Relaxed structures from a DFT study of Bi on Zr's site at the I2 stacking fault on (0001) in Zr (P63/mmc)

They can include metastable forms and reference structures, such as a clean host or a free molecule. Learned potentials proposed many of the starting structures, and made any amorphous part.

A guest at one site (BiZr119), relaxed in r2SCAN:
120
Lattice="9.7341 -5.62 0 0 11.24 0 -1.6224 -0.9367 25.819" pbc="T T T"
Zr 6.489 -3.748 2.549
Zr 3.242 1.872 2.549
Zr -0.001 7.494 2.549
Zr 1.618 -0.936 2.565
Zr 4.867 -0.935 2.556
Zr 8.107 -0.938 2.554
Zr -0.002 1.869 2.565
Zr 6.49 1.869 2.555
Zr 1.624 4.682 2.556
Zr 4.863 4.686 2.555
Zr 8.112 4.684 2.566
Zr 3.241 7.489 2.554
Zr 4.852 -2.803 5.118
Zr 8.107 -2.81 5.127
Zr 3.248 0.004 5.129
Zr 6.488 -0.001 5.139
Zr 1.628 2.811 5.129
Zr 4.882 2.818 5.118
Zr 8.112 2.804 5.128
Zr -0.001 5.603 5.118
Zr 3.243 5.619 5.139
Zr 6.484 5.623 5.128
Zr 1.62 8.426 5.127
Zr 0 0 5.158
Zr 6.446 -3.727 7.678
Zr 8.107 -0.963 7.716
Zr 1.604 -0.932 7.708
Zr 4.84 -0.929 7.717
Zr -0.005 1.856 7.708
Zr 3.282 1.895 7.68
Zr 6.506 1.884 7.717
Zr 1.615 4.656 7.717
Zr 4.885 4.692 7.717
Zr 8.119 4.688 7.709
Zr -0.004 7.446 7.678
Zr 3.22 7.503 7.716
Zr 4.871 -2.818 10.305
Zr 8.108 -2.823 10.302
Bi -0.003 -0.002 10.325
Zr 3.228 0.001 10.302
Zr 6.484 -0.003 10.296
Zr 1.614 2.795 10.302
Zr 4.856 2.804 10.306
Zr 8.117 2.817 10.303
Zr -0.005 5.627 10.305
Zr 3.24 5.617 10.296
Zr 6.498 5.621 10.303
Zr 1.61 8.434 10.302
Zr 8.11 -4.677 12.91
Zr 3.304 -1.901 12.929
Zr 6.521 -1.875 12.889
Zr 1.632 0.942 12.909
Zr 4.854 0.919 12.888
Zr 8.108 0.965 12.888
Zr 3.223 3.744 12.888
Zr 6.438 3.717 12.931
Zr 0.006 3.812 12.929
Zr 4.89 6.54 12.888
Zr 1.637 6.585 12.889
Zr 0.004 9.362 12.91
Zr 6.5 -3.749 15.475
Zr 1.624 -0.934 15.476
Zr 4.878 -0.934 15.489
Zr 8.116 -0.928 15.491
Zr 0.003 1.874 15.476
Zr 3.243 1.872 15.475
Zr 6.489 1.869 15.49
Zr 1.63 4.691 15.489
Zr 4.863 4.685 15.49
Zr 8.119 4.687 15.477
Zr 0.003 7.504 15.475
Zr 3.254 7.492 15.491
Zr 8.115 -4.683 18.062
Zr 3.246 -1.87 18.077
Zr 6.49 -1.874 18.069
Zr 1.624 0.937 18.062
Zr 4.868 0.939 18.071
Zr 8.114 0.938 18.071
Zr 0.003 3.746 18.077
Zr 3.248 3.746 18.071
Zr 6.493 3.749 18.076
Zr 1.622 6.558 18.069
Zr 4.869 6.558 18.071
Zr 0.002 9.369 18.062
Zr 6.491 -3.747 20.64
Zr 1.623 -0.935 20.644
Zr 4.868 -0.936 20.643
Zr 8.113 -0.938 20.643
Zr 0.001 1.873 20.644
Zr 3.245 1.873 20.642
Zr 6.491 1.875 20.643
Zr 1.624 4.684 20.643
Zr 4.869 4.684 20.643
Zr 8.113 4.684 20.645
Zr 0.001 7.494 20.64
Zr 3.245 7.495 20.643
Zr 8.11 -4.684 23.22
Zr 3.244 -1.873 23.222
Zr 6.489 -1.875 23.22
Zr 1.622 0.936 23.219
Zr 4.867 0.936 23.22
Zr 8.112 0.936 23.219
Zr 0 3.746 23.222
Zr 3.244 3.747 23.22
Zr 6.488 3.746 23.225
Zr 1.621 6.557 23.22
Zr 4.867 6.557 23.219
Zr -0.001 9.366 23.22
Zr 6.491 -3.748 25.795
Zr -1.621 -0.936 25.799
Zr 1.623 -0.937 25.797
Zr 4.868 -0.936 25.797
Zr 8.112 -0.935 25.795
Zr 0 1.874 25.797
Zr 3.246 1.874 25.794
Zr 6.489 1.874 25.797
Zr 1.623 4.684 25.797
Zr 4.867 4.683 25.797
Zr 0 7.495 25.795
Zr 3.246 7.493 25.795

A guest at one site (BiZr119), relaxed in r2SCAN:
120
Lattice="9.7341 -5.62 0 0 11.24 0 -1.6224 -0.9367 25.819" pbc="T T T"
Zr 4.862 -0.93 2.549
Zr 6.482 1.872 2.549
Zr 1.625 4.676 2.549
Zr 4.862 4.678 2.549
Zr 6.49 -3.746 2.554
Zr 1.625 -0.931 2.55
Zr 8.125 -0.944 2.552
Zr 0.007 1.873 2.55
Zr 3.242 1.872 2.586
Zr 8.095 4.674 2.551
Zr 0.001 7.494 2.554
Zr 3.245 7.508 2.552
Zr 4.876 -2.779 5.118
Zr 8.135 -2.835 5.119
Zr -0.049 -0.029 5.102
Zr 3.244 0.008 5.129
Zr 6.534 -0.029 5.105
Zr 1.629 2.805 5.129
Zr 4.859 2.805 5.129
Zr 8.088 2.784 5.118
Zr 0.031 5.613 5.118
Zr 6.455 5.612 5.118
Zr 3.242 5.673 5.105
Zr 1.612 8.462 5.119
Zr 6.485 -3.749 7.712
Zr 8.167 -0.973 7.718
Zr 1.569 -0.924 7.713
Zr 4.912 -0.926 7.712
Zr -0.016 1.821 7.713
Zr 6.495 1.82 7.712
Bi 3.24 1.871 7.745
Zr 8.048 4.647 7.717
Zr 1.654 4.717 7.712
Zr 4.824 4.715 7.712
Zr -0.004 7.491 7.712
Zr 3.24 7.559 7.718
Zr 4.877 -2.778 10.313
Zr 8.13 -2.844 10.312
Zr -0.071 -0.041 10.332
Zr 3.242 -0.009 10.324
Zr 6.55 -0.041 10.332
Zr 1.613 2.812 10.324
Zr 4.868 2.811 10.323
Zr 8.083 2.775 10.311
Zr 0.033 5.613 10.313
Zr 6.445 5.613 10.311
Zr 3.24 5.693 10.332
Zr 1.602 8.463 10.312
Zr 8.11 -4.681 12.91
Zr 3.249 -1.872 12.885
Zr 6.496 -1.875 12.91
Zr 1.628 0.94 12.874
Zr 4.868 0.94 12.876
Zr 8.12 0.939 12.91
Zr 0.003 3.75 12.885
Zr 3.247 3.746 12.876
Zr 6.494 3.749 12.882
Zr 1.625 6.563 12.91
Zr 4.873 6.563 12.91
Zr 0.002 9.364 12.91
Zr 6.494 -3.744 15.496
Zr 1.627 -0.931 15.477
Zr 4.871 -0.932 15.478
Zr 8.119 -0.936 15.488
Zr 0.007 1.875 15.477
Zr 3.248 1.875 15.471
Zr 6.491 1.877 15.478
Zr 1.629 4.684 15.478
Zr 4.871 4.683 15.478
Zr 8.112 4.684 15.487
Zr 0.005 7.496 15.496
Zr 3.249 7.499 15.488
Zr 8.115 -4.682 18.071
Zr 3.245 -1.871 18.067
Zr 6.489 -1.872 18.073
Zr 1.622 0.937 18.067
Zr 4.869 0.937 18.065
Zr 8.111 0.938 18.071
Zr 0.003 3.746 18.067
Zr 3.246 3.748 18.065
Zr 6.489 3.747 18.07
Zr 1.623 6.556 18.073
Zr 4.868 6.556 18.071
Zr 0.003 9.368 18.071
Zr 6.491 -3.748 20.643
Zr 1.624 -0.936 20.642
Zr 4.867 -0.934 20.64
Zr 8.115 -0.937 20.641
Zr 0.002 1.875 20.642
Zr 3.248 1.875 20.64
Zr 6.489 1.872 20.64
Zr 1.624 4.682 20.64
Zr 4.866 4.684 20.64
Zr 8.114 4.684 20.64
Zr 0 7.495 20.643
Zr 3.246 7.497 20.641
Zr 8.113 -4.684 23.22
Zr 3.243 -1.873 23.22
Zr 6.488 -1.873 23.218
Zr 1.623 0.937 23.218
Zr 4.867 0.938 23.22
Zr 8.111 0.937 23.22
Zr 0 3.745 23.22
Zr 3.245 3.746 23.22
Zr 6.491 3.747 23.217
Zr 1.622 6.555 23.218
Zr 4.867 6.556 23.22
Zr 0 9.368 23.22
Zr 6.49 -3.745 25.793
Zr 1.623 -0.93 25.803
Zr 4.869 -0.937 25.794
Zr 8.111 -0.936 25.793
Zr 0.006 1.87 25.803
Zr 3.24 1.871 25.804
Zr 6.492 1.875 25.794
Zr 1.623 4.685 25.794
Zr 4.87 4.684 25.794
Zr 8.111 4.683 25.794
Zr 0.002 7.493 25.793
Zr 3.245 7.492 25.793

A guest at one site (BiZr119), relaxed in r2SCAN:
120
Lattice="9.7341 -5.62 0 0 11.24 0 -1.6224 -0.9367 25.819" pbc="T T T"
Zr 6.488 -3.747 2.558
Zr 8.147 -0.958 2.557
Zr 1.592 -0.909 2.557
Zr 4.895 -0.909 2.556
Zr 0.008 1.833 2.557
Zr 6.478 1.833 2.556
Bi 3.243 1.872 2.553
Zr 1.661 4.694 2.556
Zr 4.826 4.694 2.556
Zr 8.073 4.661 2.556
Zr -0.001 7.492 2.558
Zr 3.244 7.535 2.557
Zr 4.87 -2.772 5.132
Zr 8.141 -2.835 5.132
Zr 3.242 0.011 5.144
Zr 1.631 2.802 5.144
Zr 4.855 2.803 5.144
Zr 8.078 2.784 5.132
Zr 0.035 5.603 5.132
Zr 6.45 5.603 5.132
Zr 1.615 8.468 5.132
Zr -0.05 -0.029 5.16
Zr 6.534 -0.028 5.161
Zr 3.242 5.673 5.161
Zr 6.484 -3.749 7.71
Zr 1.621 -0.932 7.726
Zr 4.854 -0.932 7.728
Zr 8.118 -0.946 7.721
Zr 0.003 1.87 7.726
Zr 3.24 1.87 7.704
Zr 6.475 1.873 7.726
Zr 1.619 4.669 7.728
Zr 4.859 4.671 7.726
Zr 8.095 4.674 7.721
Zr -0.005 7.49 7.71
Zr 3.24 7.504 7.721
Zr 4.863 -2.822 10.305
Zr 8.1 -2.809 10.303
Zr 0 0 10.313
Zr 3.241 -0.001 10.302
Zr 6.48 -0.001 10.312
Zr 1.619 2.807 10.302
Zr 4.861 2.807 10.303
Zr 8.114 2.81 10.304
Zr -0.013 5.622 10.305
Zr 3.239 5.612 10.312
Zr 6.491 5.622 10.304
Zr 1.618 8.419 10.303
Zr 8.115 -4.679 12.894
Zr 3.249 -1.871 12.892
Zr 6.495 -1.872 12.896
Zr 1.627 0.939 12.899
Zr 4.872 0.94 12.898
Zr 8.117 0.94 12.896
Zr 0.004 3.75 12.892
Zr 3.25 3.75 12.898
Zr 6.496 3.751 12.895
Zr 1.626 6.561 12.896
Zr 4.873 6.56 12.896
Zr 0.005 9.368 12.894
Zr 6.496 -3.745 15.483
Zr 1.629 -0.935 15.482
Zr 4.871 -0.934 15.48
Zr 8.119 -0.934 15.481
Zr 0.005 1.878 15.482
Zr 3.251 1.877 15.487
Zr 6.495 1.876 15.482
Zr 1.627 4.685 15.48
Zr 4.872 4.687 15.482
Zr 8.12 4.688 15.48
Zr 0.004 7.499 15.483
Zr 3.251 7.498 15.481
Zr 8.114 -4.682 18.069
Zr 3.246 -1.873 18.067
Zr 6.491 -1.871 18.066
Zr 1.624 0.938 18.066
Zr 4.87 0.938 18.068
Zr 8.114 0.938 18.069
Zr 0.001 3.748 18.067
Zr 3.247 3.748 18.068
Zr 6.493 3.749 18.064
Zr 1.625 6.557 18.066
Zr 4.87 6.557 18.069
Zr 0.002 9.368 18.069
Zr 6.488 -3.744 20.639
Zr 1.623 -0.933 20.644
Zr 4.869 -0.936 20.636
Zr 8.11 -0.934 20.639
Zr 0.004 1.872 20.644
Zr 3.243 1.872 20.646
Zr 6.494 1.876 20.639
Zr 1.624 4.685 20.636
Zr 4.872 4.686 20.639
Zr 8.112 4.684 20.637
Zr 0.002 7.49 20.639
Zr 3.247 7.49 20.639
Zr 8.116 -4.685 23.213
Zr 3.242 -1.868 23.211
Zr 6.506 -1.882 23.217
Zr 1.621 0.936 23.236
Zr 4.863 0.936 23.212
Zr 8.113 0.937 23.226
Zr 0.003 3.742 23.211
Zr 3.242 3.743 23.212
Zr 6.472 3.736 23.217
Zr 1.623 6.576 23.217
Zr 4.868 6.557 23.226
Zr 0.001 9.371 23.213
Zr 6.52 -3.771 25.794
Zr 3.251 -3.708 25.793
Zr 4.912 -0.963 25.768
Zr 1.621 -0.926 25.78
Zr 6.459 1.849 25.794
Zr 0.009 1.867 25.78
Zr 3.235 1.868 25.78
Zr -1.586 4.67 25.793
Zr 1.622 4.735 25.768
Zr 4.831 4.67 25.794
Zr 8.065 4.656 25.767
Zr -0.006 7.532 25.794

A guest at one site (BiZr119), relaxed in r2SCAN:
120
Lattice="9.7341 -5.62 0 0 11.24 0 -1.6224 -0.9367 25.819" pbc="T T T"
Zr 6.443 -3.72 2.586
Zr 8.105 -0.975 2.56
Zr 1.613 -0.932 2.574
Zr 4.836 -0.914 2.559
Zr -0.001 1.863 2.574
Zr 3.291 1.9 2.586
Zr 6.525 1.887 2.559
Zr 1.626 4.645 2.559
Zr 4.897 4.707 2.559
Zr 8.119 4.687 2.573
Zr 0 7.44 2.586
Zr 3.209 7.507 2.56
Zr 4.849 -2.802 5.133
Zr 8.112 -2.816 5.139
Zr -0.001 0 5.114
Zr 3.238 0 5.137
Zr 6.487 -0.001 5.125
Zr 1.619 2.804 5.137
Zr 4.883 2.819 5.134
Zr 8.114 2.812 5.137
Zr -0.002 5.601 5.133
Zr 3.242 5.618 5.125
Zr 6.492 5.621 5.137
Zr 1.618 8.433 5.139
Zr 6.483 -3.749 7.722
Zr 1.615 -0.938 7.713
Zr 4.867 -0.942 7.72
Zr 8.106 -0.933 7.721
Zr -0.005 1.867 7.713
Zr 3.241 1.871 7.72
Zr 6.48 1.867 7.721
Zr 1.618 4.686 7.72
Zr 4.856 4.678 7.721
Zr 8.11 4.682 7.711
Zr -0.005 7.489 7.722
Zr 3.245 7.486 7.721
Zr 4.864 -2.814 10.307
Zr 8.108 -2.812 10.306
Zr -0.007 -0.004 10.307
Zr 3.241 -0.004 10.303
Zr 6.485 -0.004 10.305
Zr 1.617 2.808 10.303
Zr 4.859 2.805 10.306
Zr 8.104 2.806 10.304
Zr -0.005 5.619 10.307
Zr 3.239 5.618 10.305
Zr 6.483 5.615 10.304
Zr 1.619 8.428 10.306
Zr 8.116 -4.68 12.895
Zr 3.249 -1.87 12.893
Zr 6.496 -1.87 12.894
Zr 1.625 0.938 12.891
Zr 4.872 0.938 12.893
Zr 8.117 0.942 12.894
Zr 0.006 3.749 12.893
Zr 3.248 3.75 12.893
Zr 6.494 3.749 12.896
Zr 1.628 6.56 12.894
Zr 4.874 6.559 12.894
Zr 0.005 9.369 12.895
Zr 6.493 -3.743 15.48
Zr 1.628 -0.932 15.479
Zr 4.872 -0.932 15.481
Zr 8.118 -0.934 15.479
Zr 0.007 1.876 15.479
Zr 3.25 1.876 15.478
Zr 6.492 1.873 15.48
Zr 1.628 4.685 15.481
Zr 4.868 4.686 15.48
Zr 8.116 4.685 15.477
Zr 0.005 7.495 15.48
Zr 3.25 7.497 15.479
Zr 8.113 -4.685 18.071
Zr 3.249 -1.874 18.066
Zr 6.49 -1.868 18.066
Zr 1.625 0.938 18.064
Zr 4.865 0.935 18.067
Zr 8.113 0.936 18.065
Zr 3.242 3.746 18.067
Zr 6.493 3.749 18.073
Zr 0.001 3.751 18.066
Zr 1.627 6.555 18.066
Zr 4.868 6.558 18.065
Zr -0.001 9.369 18.071
Zr 6.493 -3.751 20.634
Zr 8.111 -0.954 20.638
Zr 1.619 -0.935 20.634
Zr 4.868 -0.938 20.646
Zr 0 1.87 20.634
Zr 3.261 1.883 20.639
Zr 6.494 1.878 20.634
Zr 1.622 4.684 20.646
Zr 4.873 4.685 20.634
Zr -0.002 7.499 20.634
Zr 3.229 7.502 20.638
Zr 8.115 4.685 20.656
Zr 8.112 -4.695 23.204
Zr 6.483 -1.911 23.218
Zr 3.215 -1.849 23.218
Zr 8.112 0.885 23.193
Zr 1.668 0.963 23.192
Zr 4.904 0.95 23.218
Zr 0.006 3.709 23.218
Zr 3.275 3.772 23.218
Zr 6.499 3.752 23.204
Zr 1.586 6.57 23.218
Zr 4.822 6.583 23.193
Zr -0.01 9.373 23.204
Zr 6.461 -3.776 25.798
Zr 8.112 -0.979 25.796
Zr 1.612 -0.897 25.797
Zr 4.867 -0.937 25.797
Zr 0.029 1.844 25.797
Zr 3.282 1.895 25.797
Zr 6.53 1.863 25.797
Zr 1.622 4.683 25.797
Zr 4.878 4.724 25.797
Bi 8.112 4.684 25.799
Zr -0.039 7.483 25.798
Zr 3.208 7.515 25.796
